Relaxed surfaces of YCo4Si2 (P42/mnm)

Miller indices refer to the conventional cell with roughly a = 7.1 Å, c = 3.8 Å. A slab's termination, or an adsorbate's site, needn't be the most stable one. Unless it was free, the lattice is the bulk crystal's, which may come from another functional.

A (110) slab (24 Co, 12 Si and 6 Y atoms, net moment 34.1 μB), relaxed in r2SCAN with the first 14 atoms held:
42
Lattice="3.7725 0 0 0 9.9517 0 0 0 28.9271" pbc="T T F"
Co 0 2.795 12.626
Co 0 7.157 12.626
Co 1.886 1.3 13.506
Si 0 4.976 13.491
Co 1.886 8.651 13.506
Si 0 0 14.135
Co 1.886 3.675 14.12
Co 1.886 6.276 14.12
Co 0 2.181 15.001
Co 0 7.771 15.001
Y 1.886 0 16.301
Si 1.886 2.81 16.301
Y 0 4.976 16.301
Si 1.886 7.142 16.301
Co 0 2.339 7.993
Co 0 7.613 7.993
Si 0 0 8.249
Si 0 4.976 8.71
Co 1.886 3.65 8.769
Co 1.886 6.302 8.769
Co 1.886 1.222 9.158
Co 1.886 8.729 9.158
Co 0 2.867 10.196
Co 0 7.084 10.196
Y 0 0 11.259
Y 1.886 4.976 11.288
Si 1.886 2.15 11.357
Si 1.886 7.802 11.357
Co 0 2.168 17.548
Co 0 7.783 17.548
Si 0 0 18.495
Co 1.886 3.67 18.496
Co 1.886 6.282 18.496
Co 1.886 1.275 19.013
Co 1.886 8.677 19.013
Si 0 4.976 19.142
Co 0 2.78 19.942
Co 0 7.172 19.942
Si 1.886 2.173 21.107
Si 1.886 7.779 21.107
Y 1.886 4.976 21.202
Y 0 0 21.374

A (211) slab (40 Co, 20 Si and 10 Y atoms, net moment 56.9 μB), relaxed in r2SCAN:
70
Lattice="7.9843 0 0 -3.5648 9.6817 0 0 0 26.5473" pbc="T T F"
Si 4.07 1.677 7.835
Co 1.84 9.464 7.882
Si -0.147 1.453 8.016
Co 2.921 7.228 8.086
Y 4.409 4.552 8.239
Y -1.424 9.374 8.244
Co 1.919 2.689 8.318
Co 1.433 5.308 8.512
Co -0.328 3.702 8.643
Si 0.723 7.525 8.57
Co -0.99 6.048 8.891
Si 4.998 7.223 9.126
Co 5.917 1.867 9.164
Co 3.756 9.266 9.301
Co 3.475 2.076 10.062
Co 1.139 9.506 10.118
Si 2.252 4.053 10.195
Si 6.128 3.793 10.425
Co 0.146 5.07 10.726
Y 2.594 6.85 10.778
Co -0.402 7.644 10.766
Y 0.416 2.008 10.889
Co 5.682 6.011 10.976
Co -2.811 8.523 11.117
Si 2.639 0.211 11.19
Si 3.065 9.599 11.512
Co 5.357 1.893 11.643
Co 4.099 4.105 11.567
Co 1.702 4.41 12.472
Co 2.971 2.137 12.58
Si 0.397 6.402 12.624
Si 4.359 6.068 12.887
Co -1.695 7.426 13.032
Co 1.38 0.238 13.218
Y -1.355 4.293 13.274
Co 3.894 8.349 13.33
Y 0.855 9.134 13.274
Co 6.969 1.16 13.515
Si 0.915 2.518 13.661
Si 4.877 2.184 13.923
Co 2.303 6.449 13.967
Co 3.572 4.177 14.076
Co -0.083 6.694 14.905
Co 1.175 4.482 14.98
Si -1.355 8.67 15.035
Co 0.101 0.064 15.43
Si 2.635 8.375 15.357
Co -0.408 2.576 15.571
Y 4.858 6.579 15.659
Co 5.676 0.943 15.782
Y 2.68 1.737 15.769
Co 5.128 3.516 15.821
Si -0.854 4.794 16.122
Si 3.022 4.534 16.353
Co 0.57 8.763 16.429
Co 1.799 6.511 16.485
Co -2.047 9.002 17.246
Si 0.276 1.364 17.421
Co -0.643 6.72 17.383
Co 6.264 2.539 17.656
Co 5.602 4.885 17.904
Si 4.551 1.062 17.978
Co 3.841 3.279 18.035
Co 3.355 5.898 18.229
Y 0.865 4.034 18.308
Y 3.133 8.894 18.303
Co 2.353 1.359 18.462
Si -2.563 7.134 18.532
Si 1.204 6.91 18.713
Co -0.131 8.805 18.665

A (221) slab (48 Co, 24 Si and 12 Y atoms, net moment 68.4 μB), relaxed in r2SCAN with the first 30 atoms held:
84
Lattice="9.9517 0 0 4.9758 9.0379 0 0 0 27.4926" pbc="T T F"
Si 4.976 1.957 11.535
Y 9.952 6.299 11.804
Si 9.952 1.602 12.073
Co 8.651 3.523 12.586
Co 11.252 3.523 12.586
Co 2.181 1.126 12.795
Co 7.771 1.126 12.795
Y 4.976 7.873 12.842
Si 7.786 7.873 12.842
Si 12.117 7.873 12.842
Co 7.157 5.583 12.889
Co 12.747 5.583 12.889
Co 3.675 3.185 13.099
Co 6.276 3.185 13.099
Si 4.976 5.106 13.612
Y 4.976 0.41 13.881
Si 9.952 4.751 14.15
Co 8.651 6.672 14.663
Co 11.252 6.672 14.663
Si 2.81 1.984 14.919
Si 7.142 1.984 14.919
Y 9.952 1.984 14.919
Co 7.771 4.275 14.872
Co 12.133 4.275 14.872
Co 7.157 8.732 14.966
Co 12.747 8.732 14.966
Co 3.675 6.334 15.175
Co 6.276 6.334 15.175
Si 4.976 8.255 15.689
Y 4.976 3.559 15.958
Y 4.976 8.843 7.631
Si 4.976 4.416 7.893
Y 4.976 1.556 8.548
Si 2.166 1.447 8.647
Si 7.786 1.447 8.647
Co 3.667 6.162 8.627
Co 6.284 6.162 8.627
Co 2.909 3.753 8.805
Co 7.043 3.753 8.805
Co 7.668 8.203 8.896
Co 12.236 8.203 8.896
Co 8.64 5.889 9.088
Co 11.263 5.889 9.088
Si 9.952 7.798 9.191
Y 9.952 3.161 9.529
Si 4.976 7.5 10.01
Co 1.282 0.359 10.533
Co 8.67 0.359 10.533
Co 2.79 2.396 10.775
Co 7.162 2.396 10.775
Y 4.976 4.71 10.807
Si 7.799 4.671 10.796
Si 12.104 4.671 10.796
Co 7.126 6.951 10.841
Co 12.777 6.951 10.841
Co 3.74 0.012 10.992
Co 6.212 0.012 10.992
Si 9.952 7.919 16.266
Co 3.725 0.814 16.821
Co 6.226 0.814 16.821
Co 2.114 2.923 16.915
Co 7.838 2.923 16.915
Co 7.795 7.464 16.941
Co 12.108 7.464 16.941
Y 9.952 5.122 16.954
Si 7.122 5.206 16.959
Si 12.781 5.206 16.959
Co 1.253 0.52 17.179
Co 8.698 0.52 17.179
Si 9.952 2.248 18.115
Y 4.976 6.759 18.229
Si 4.976 2.095 18.597
Co 3.73 4.043 18.662
Co 6.222 4.043 18.662
Co 2.66 1.758 18.849
Co 7.291 1.758 18.849
Co 7.872 6.204 18.936
Co 12.032 6.204 18.936
Co 8.572 3.867 19.05
Co 11.331 3.867 19.05
Si 7.221 8.512 18.952
Si 12.682 8.512 18.952
Y 9.952 8.38 19.333
Si 9.952 5.528 19.879

A (100) slab (32 Co, 16 Si and 8 Y atoms, net moment 47 μB), relaxed in r2SCAN:
56
Lattice="7.0369 0 0 0 7.5449 0 0 0 29.3738" pbc="T T F"
Y 0.013 0 7.669
Co 4.3 1.846 8.531
Co 4.3 5.699 8.531
Co 2.83 0 8.832
Si 1.599 1.972 8.904
Co 3.05 3.772 8.948
Si 1.599 5.573 8.904
Si 5.384 3.772 9.51
Si 5.14 0 9.672
Co 6.527 1.852 9.961
Co 6.527 5.693 9.961
Co 1.047 0 10.427
Co 1.023 3.772 10.371
Y 3.516 1.919 11.146
Y 3.516 5.626 11.146
Co 6.009 0 11.838
Co 6.017 3.772 11.808
Co 0.534 1.88 12.186
Co 0.534 5.665 12.186
Si 1.923 0 12.632
Si 1.881 3.772 12.615
Si 5.446 1.897 13.217
Si 5.446 5.648 13.217
Co 4.099 0 13.593
Co 4.09 3.772 13.581
Co 2.485 1.888 14.007
Co 2.485 5.657 14.007
Y 7.035 0 14.678
Y 0.002 3.772 14.696
Co 4.552 1.885 15.366
Co 4.552 5.66 15.366
Co 2.947 0 15.793
Co 2.938 3.772 15.78
Si 1.591 1.876 16.157
Si 1.591 5.669 16.157
Si 5.114 3.772 16.742
Si 5.156 0 16.759
Co 6.503 1.893 17.188
Co 6.503 5.652 17.188
Co 1.028 3.772 17.535
Co 1.02 0 17.566
Y 3.521 1.853 18.228
Y 3.521 5.692 18.228
Co 5.99 3.772 18.947
Co 6.014 0 19.003
Co 0.51 1.921 19.412
Co 0.51 5.624 19.412
Si 1.897 3.772 19.702
Si 1.653 0 19.864
Co 3.986 0 20.426
Si 5.438 1.8 20.47
Co 4.207 3.772 20.541
Si 5.438 5.744 20.47
Co 2.737 1.926 20.843
Co 2.737 5.619 20.843
Y 7.024 3.772 21.705

A (201) slab (40 Co, 20 Si and 10 Y atoms, net moment 54.6 μB), relaxed in r2SCAN:
70
Lattice="7.0369 0 0 0 10.3171 0 0 0 27.9061" pbc="T T F"
Co 4.467 1.716 7.993
Si 4.852 3.986 8
Co 4.035 9.573 7.989
Y 3.551 6.61 8.132
Si 1.833 8.95 8.329
Co 2.396 0.879 8.775
Co 2.881 3.338 8.931
Co 6.271 5.662 9.103
Co 5.966 8.241 9.074
Si 5.716 0.221 9.193
Y 0.039 2.734 9.28
Si 1.537 5.16 9.517
Co 1.045 7.42 9.823
Co 0.684 9.972 10.008
Co 4.246 1.925 10.334
Co 4.63 4.509 10.335
Si 4.987 6.831 10.613
Y 3.566 9.318 10.712
Si 1.964 1.434 10.948
Co 2.458 3.729 11.222
Co 2.886 6.165 11.274
Co 6.012 0.759 11.543
Co 6.396 8.535 11.528
Si 5.598 3.049 11.884
Y 0.024 5.488 11.99
Si 1.53 7.915 12.091
Co 1.098 10.209 12.511
Co 0.665 2.447 12.57
Co 4.199 4.748 12.835
Co 4.593 7.303 12.862
Si 5.066 9.614 13.144
Y 3.553 1.752 13.342
Si 2.024 4.175 13.486
Co 2.467 6.483 13.746
Co 2.873 9 13.788
Co 6.392 1.014 14.118
Co 5.986 3.532 14.16
Si 5.543 5.84 14.42
Y 0.035 8.263 14.565
Si 1.548 0.401 14.762
Co 1.075 2.712 15.044
Co 0.68 5.267 15.071
Co 4.183 7.568 15.336
Co 4.617 10.123 15.395
Si 5.048 2.099 15.815
Y 3.542 4.527 15.916
Si 2.079 6.966 16.022
Co 2.878 1.48 16.379
Co 2.494 9.256 16.363
Co 6.404 3.85 16.632
Co 5.976 6.286 16.685
Si 5.483 8.581 16.958
Y 0.048 0.697 17.194
Si 1.468 3.184 17.293
Co 1.112 5.506 17.572
Co 0.727 8.089 17.572
Co 4.202 0.043 17.898
Co 4.563 2.594 18.083
Si 5.056 4.854 18.389
Y 3.558 7.281 18.626
Si 2.197 9.794 18.713
Co 2.448 1.773 18.832
Co 2.752 4.353 18.803
Co 6.399 6.677 18.975
Co 5.915 9.136 19.131
Si 5.351 1.065 19.577
Y 0.032 3.405 19.774
Co 0.517 0.442 19.917
Si 1.334 6.029 19.906
Co 0.948 8.299 19.913

A (310) slab (40 Co, 20 Si and 10 Y atoms, net moment 56.7 μB), relaxed in r2SCAN:
70
Lattice="3.7725 0 0 0 22.2526 0 0 0 26.1381" pbc="T T F"
Si 1.886 21.881 7.842
Co 1.886 6.57 8.061
Si 0 18.923 8.22
Y 0 1.88 8.339
Y 1.886 13.082 8.518
Si 0 7.837 8.638
Co 0 16.091 8.584
Co 1.886 17.583 8.583
Co 0 21.14 8.715
Co 0 5.365 8.863
Co 0 10.494 8.882
Si 1.886 4.032 9.057
Co 1.886 9.059 9.138
Co 1.886 19.802 9.449
Si 1.886 15.63 9.95
Co 1.886 0.02 10.091
Si 0 12.242 10.416
Y 1.886 6.544 10.739
Co 1.886 10.888 10.677
Co 0 14.582 10.656
Co 0 3.972 10.791
Co 0 9.084 10.789
Co 1.886 2.455 10.928
Y 0 17.727 10.899
Si 0 1.003 11.075
Co 0 20.865 11.065
Co 1.886 13.219 11.56
Si 1.886 19.732 11.766
Si 1.886 9.061 12.215
Co 1.886 15.59 12.31
Si 0 5.511 12.634
Co 1.886 4.154 12.708
Co 0 2.552 12.855
Co 0 7.89 12.977
Y 1.886 0 13.069
Y 0 11.126 13.069
Co 0 14.362 13.161
Co 0 19.7 13.283
Co 1.886 18.098 13.43
Si 0 16.741 13.504
Co 1.886 6.663 13.828
Si 1.886 13.192 13.923
Si 1.886 2.521 14.372
Co 1.886 9.033 14.579
Co 0 1.388 15.073
Si 0 21.249 15.063
Y 0 4.526 15.239
Co 1.886 19.797 15.21
Co 0 13.169 15.349
Co 0 18.28 15.347
Y 1.886 15.708 15.399
Co 0 7.671 15.482
Co 1.886 11.364 15.461
Si 0 10.011 15.722
Co 1.886 22.233 16.047
Si 1.886 6.622 16.188
Co 1.886 2.45 16.69
Co 1.886 13.194 17
Si 1.886 18.221 17.081
Co 0 11.759 17.256
Co 0 16.888 17.275
Co 0 1.112 17.424
Si 0 14.415 17.5
Co 1.886 4.67 17.555
Co 0 6.162 17.554
Y 1.886 9.171 17.62
Y 0 20.373 17.799
Si 0 3.329 17.918
Co 1.886 15.683 18.077
Si 1.886 0.372 18.296

A (210) slab (32 Co, 16 Si and 8 Y atoms, net moment 43.7 μB), relaxed in r2SCAN with the first 22 atoms held:
56
Lattice="3.7725 0 0 0 15.735 0 0 0 28.2229" pbc="T T F"
Co 0 9.525 11.832
Si 0 7.183 11.963
Co 1.886 5.75 12.149
Si 1.886 14.643 12.167
Co 0 4.054 12.511
Co 1.886 8.217 12.971
Y 1.886 1.573 13.055
Co 1.886 10.665 13.14
Co 0 14.828 13.599
Si 1.886 4.239 13.944
Co 1.886 13.132 13.962
Si 0 11.699 14.148
Co 0 9.357 14.279
Y 0 6.294 14.629
Co 0 3.231 14.979
Si 0 0.889 15.11
Si 1.886 8.349 15.314
Co 1.886 15.191 15.296
Co 0 13.495 15.658
Co 1.886 1.923 16.118
Y 1.886 11.014 16.202
Co 1.886 4.371 16.287
Si 1.886 0.634 7.941
Y 0 2.937 8.229
Si 0 13.424 8.679
Co 0 15.688 8.891
Si 1.886 5.031 9.08
Co 1.886 12.167 9.241
Co 0 10.679 9.48
Co 1.886 14.462 9.812
Y 1.886 7.777 9.873
Co 1.886 1.206 10.154
Co 0 5.337 10.408
Co 1.886 3.639 10.869
Si 1.886 10.433 10.869
Si 0 2.276 10.996
Co 0 15.661 11.251
Y 0 12.615 11.502
Co 0 8.581 16.657
Co 1.886 6.791 17.043
Si 1.886 13.697 17.042
Si 0 5.434 17.348
Co 0 3.12 17.5
Y 0 0.021 17.757
Co 0 12.645 17.937
Co 1.886 8.866 18.271
Si 1.886 2.228 18.418
Co 0 7.433 18.682
Si 0 10.173 18.651
Co 1.886 11.46 19.037
Y 1.886 4.948 19.378
Co 1.886 13.898 19.396
Co 0 1.951 19.813
Co 1.886 0.469 20.05
Co 0 12.595 20.201
Si 0 14.974 20.559

A (301) slab (48 Co, 24 Si and 12 Y atoms, net moment 68.3 μB), relaxed in r2SCAN:
84
Lattice="7.0369 0 0 0 13.3267 0 0 0 27.2518" pbc="T T F"
Y 3.531 12.989 7.671
Si 4.801 10.46 7.932
Si 5.817 3.73 8.122
Co 6.022 1.456 8.366
Co 4.469 8.224 8.386
Co 4.232 5.657 8.804
Co 6.21 12.336 8.751
Co 2.847 9.982 9.04
Co 0.732 3.241 9.086
Co 1.121 0.84 9.244
Si 1.838 5.264 9.2
Si 1.466 11.879 9.205
Co 2.449 7.51 9.31
Y 0 9.485 9.425
Y 3.504 2.907 9.505
Si 5.711 7.031 9.907
Si 4.891 0.425 10.039
Co 6.024 4.772 10.174
Co 4.582 11.428 10.164
Co 6.314 2.267 10.65
Co 4.254 8.912 10.655
Co 2.778 13.275 10.747
Co 0.709 6.623 10.779
Co 1.133 4.19 11.237
Co 2.414 10.872 11.183
Si 1.521 1.893 11.308
Si 1.948 8.574 11.308
Y 3.535 6.132 11.567
Y 7.025 12.769 11.611
Si 5.002 3.689 11.939
Si 5.594 10.337 11.961
Co 4.552 1.383 12.12
Co 6.027 8.038 12.059
Co 4.163 12.216 12.54
Co 6.405 5.532 12.588
Co 2.863 3.251 12.718
Co 0.663 9.904 12.742
Co 2.455 0.764 13.159
Co 1.092 7.408 13.196
Si 1.556 5.106 13.347
Si 2.005 11.793 13.317
Y 0.002 2.68 13.638
Y 3.521 9.366 13.614
Si 5.523 0.254 13.935
Si 5.074 6.941 13.905
Co 4.61 4.638 14.055
Co 5.973 11.282 14.093
Co 4.182 2.142 14.509
Co 6.381 8.795 14.534
Co 2.887 6.515 14.664
Co 0.645 13.157 14.712
Co 1.033 10.664 15.132
Co 2.509 4.009 15.192
Si 2.076 1.71 15.29
Si 1.483 8.358 15.313
Y 3.507 12.604 15.641
Y 0.016 5.914 15.685
Si 5.466 3.472 15.944
Si 5.039 10.154 15.944
Co 4.652 7.857 16.015
Co 5.933 1.174 16.068
Co 4.227 5.424 16.473
Co 6.297 12.098 16.505
Co 0.735 3.135 16.597
Co 2.796 9.78 16.602
Co 1.063 0.618 17.088
Co 2.506 7.274 17.078
Si 1.373 11.622 17.213
Si 2.193 5.015 17.345
Y 7.022 9.139 17.746
Y 3.518 2.561 17.827
Co 5.967 4.537 17.942
Si 4.984 0.167 18.047
Co 4.639 11.206 18.007
Si 5.356 6.783 18.052
Co 6.366 2.065 18.212
Co 4.251 8.805 18.166
Co 0.713 6.39 18.448
Co 2.691 13.037 18.501
Co 0.951 3.823 18.866
Co 2.503 10.591 18.886
Si 2.299 8.317 19.13
Si 1.282 1.586 19.32
Y 0.012 12.384 19.581

A (111) slab (32 Co, 16 Si and 8 Y atoms, net moment 45.3 μB), relaxed in r2SCAN with the first 21 atoms held:
56
Lattice="7.9843 0 0 1.7824 7.7828 0 0 0 27.1392" pbc="T T F"
Co 5.271 1.411 11.442
Co 2.552 4.823 11.442
Si 4.451 3.547 11.965
Y 2.21 1.761 12.159
Si 8.443 3.959 12.159
Si 5.743 7.346 12.159
Si 9.736 7.758 12.354
Co 7.133 2.111 12.877
Co 3.65 6.482 12.877
Co 9.263 5.718 13.477
Co 7.642 7.752 13.477
Y 6.202 4.942 13.662
Co 4.762 2.132 13.848
Co 3.141 4.166 13.848
Co 8.754 3.402 14.448
Co 5.271 7.774 14.448
Si 2.668 2.126 14.971
Y 0.427 0.341 15.165
Si 6.66 2.538 15.165
Si 3.961 5.926 15.165
Si 7.953 6.338 15.36
Y 9.664 7.701 7.651
Co 8.324 5.073 8.131
Co 6.803 6.981 8.131
Co 7.253 2.868 8.621
Co 4.415 6.429 8.621
Si 6.13 4.885 8.676
Y 3.934 3.135 9.013
Si 5.851 1.098 9.172
Si 2.376 5.459 9.172
Si 1.697 1.352 9.281
Co 3.726 0.304 9.931
Co 1.129 3.564 9.931
Co 7.689 1.414 10.535
Co 3.094 7.179 10.535
Y 7.961 6.344 10.601
Co 6.505 3.599 10.79
Co 4.961 5.537 10.79
Co 5.37 0.686 15.905
Co 1.868 5.081 15.905
Co 7.414 4.353 16.513
Co 5.898 6.255 16.513
Y 4.427 3.528 16.74
Co 2.949 0.668 16.762
Co 1.309 2.725 16.762
Co 6.916 1.797 17.401
Co 3.296 6.34 17.401
Si 1.041 0.83 18.036
Si 4.707 1.033 18.168
Si 2.058 4.357 18.168
Y 8.506 6.778 18.3
Si 6.258 4.987 18.607
Co 8.005 3.494 18.668
Co 5.193 7.023 18.668
Co 5.677 2.847 19.191
Co 4.042 4.898 19.191
